Relaxed surfaces of SnTeHf2Co2 (P-4m2)

Miller indices refer to the conventional cell with roughly a = 4.3 Å, c = 6.0 Å. A slab's termination, or an adsorbate's site, needn't be the most stable one. Unless it was free, the lattice is the bulk crystal's, which may come from another functional.

A (112) slab (8 Co, 8 Hf, 4 Sn and 4 Te atoms), relaxed in RPBE:
24
Lattice="6.1278 0 0 0 8.6613 0 0 0 21.5937" pbc="T T F"
Sn 0.024 4.339 7.365
Te 0.054 8.634 7.412
Hf 3.088 0.027 7.635
Co 4.583 2.121 7.656
Hf 3.105 4.279 7.668
Co 4.524 6.528 7.76
Hf 6.109 2.155 9.648
Co 1.568 8.617 9.648
Co 1.564 4.364 9.737
Hf 6.087 6.501 9.659
Sn 3.045 2.147 9.782
Te 3.017 6.494 9.766
Sn 6.109 0.002 11.812
Te 6.081 4.316 11.828
Co 4.632 2.193 11.946
Hf 3.023 4.309 11.935
Co 4.628 6.446 11.856
Hf 3.046 8.655 11.946
Co 1.46 4.282 13.833
Co 1.519 0.028 13.937
Hf 0.041 6.531 13.926
Hf 0.024 2.122 13.959
Te 3.117 2.176 14.182
Sn 3.087 6.471 14.229

A (112) slab with C added as an adsorbate (1 C, 8 Co, 8 Hf, 4 Sn and 4 Te atoms, net moment 2 μB), relaxed in RPBE with the first 12 atoms held:
25
Lattice="6.1278 0 0 0 8.6613 0 0 0 21.5937" pbc="T T F"
Sn 0.024 4.339 6.115
Te 0.054 8.634 6.162
Hf 3.088 0.027 6.385
Co 4.583 2.121 6.406
Hf 3.105 4.279 6.418
Co 4.524 6.528 6.51
Hf 6.109 2.155 8.398
Hf 6.087 6.501 8.409
Co 1.568 8.617 8.398
Sn 3.045 2.147 8.532
Co 1.564 4.364 8.487
Te 3.017 6.494 8.516
Te 6.075 4.326 10.58
Co 4.591 6.452 10.587
Sn 0.005 8.658 10.588
Co 4.625 2.194 10.676
Hf 3.003 4.301 10.672
Hf 3.113 8.657 10.684
Co 1.42 4.286 12.641
Co 1.713 0.042 12.832
Hf 5.966 2.121 12.812
Hf 5.908 6.531 12.798
Te 3.031 2.21 12.929
Sn 2.931 6.438 12.927
C 6.08 8.645 13.16

A (112) slab with C added as an adsorbate (1 C, 8 Co, 8 Hf, 4 Sn and 4 Te atoms), relaxed in RPBE with the first 12 atoms held:
25
Lattice="6.1278 0 0 0 8.6613 0 0 0 21.5937" pbc="T T F"
Sn 0.024 4.339 6.115
Te 0.054 8.634 6.162
Hf 3.088 0.027 6.385
Co 4.583 2.121 6.406
Hf 3.105 4.279 6.418
Co 4.524 6.528 6.51
Hf 6.109 2.155 8.398
Hf 6.087 6.501 8.409
Co 1.568 8.617 8.398
Sn 3.045 2.147 8.532
Co 1.564 4.364 8.487
Te 3.017 6.494 8.516
Te 6.067 4.317 10.566
Co 4.571 6.472 10.609
Sn 0.032 8.65 10.604
Hf 3.091 0.012 10.674
Co 4.636 2.18 10.678
Hf 3.011 4.32 10.66
Co 1.433 4.249 12.581
Hf 6.126 2.145 12.721
Co 1.549 0.157 12.779
Hf 6.038 6.429 12.804
Te 3.099 2.221 12.896
Sn 3.045 6.343 13.13
C 1.177 7.652 13.965

A (112) slab with C added as an adsorbate (1 C, 8 Co, 8 Hf, 4 Sn and 4 Te atoms), relaxed in RPBE with the first 12 atoms held:
25
Lattice="6.1278 0 0 0 8.6613 0 0 0 21.5937" pbc="T T F"
Sn 0.024 4.339 6.115
Te 0.054 8.634 6.162
Hf 3.088 0.027 6.385
Co 4.583 2.121 6.406
Hf 3.105 4.279 6.418
Co 4.524 6.528 6.51
Hf 6.109 2.155 8.398
Hf 6.087 6.501 8.409
Co 1.568 8.617 8.398
Sn 3.045 2.147 8.532
Co 1.564 4.364 8.487
Te 3.017 6.494 8.516
Te 6.112 4.321 10.538
Hf 3.079 4.311 10.64
Co 4.591 6.433 10.601
Sn 6.117 8.647 10.636
Hf 3.041 0.013 10.707
Co 4.621 2.199 10.702
Co 1.385 4.261 12.626
Co 1.526 0.038 12.757
Hf 5.875 6.429 12.846
Te 2.941 2.228 12.893
Hf 5.913 2.212 12.892
Sn 2.846 6.427 12.862
C 5.892 4.351 13.463

A (112) slab with C added as an adsorbate (1 C, 8 Co, 8 Hf, 4 Sn and 4 Te atoms, net moment 0.2 μB), relaxed in RPBE with the first 12 atoms held:
25
Lattice="6.1278 0 0 0 8.6613 0 0 0 21.5937" pbc="T T F"
Sn 0.024 4.339 6.115
Te 0.054 8.634 6.162
Hf 3.088 0.027 6.385
Co 4.583 2.121 6.406
Hf 3.105 4.279 6.418
Co 4.524 6.528 6.51
Hf 6.109 2.155 8.398
Hf 6.087 6.501 8.409
Co 1.568 8.617 8.398
Sn 3.045 2.147 8.532
Co 1.564 4.364 8.487
Te 3.017 6.494 8.516
Sn 0.161 0.033 10.508
Co 4.596 6.42 10.515
Co 4.602 2.15 10.748
Hf 2.976 4.316 10.692
Te 6.028 4.303 10.654
Hf 3.253 8.635 10.86
Co 1.361 4.431 12.616
Hf 5.843 6.783 12.697
Co 1.568 8.65 12.808
Hf 5.358 1.253 13.015
Te 2.621 2.34 13.055
Sn 2.802 6.382 13.066
C 4.146 8.161 13.096
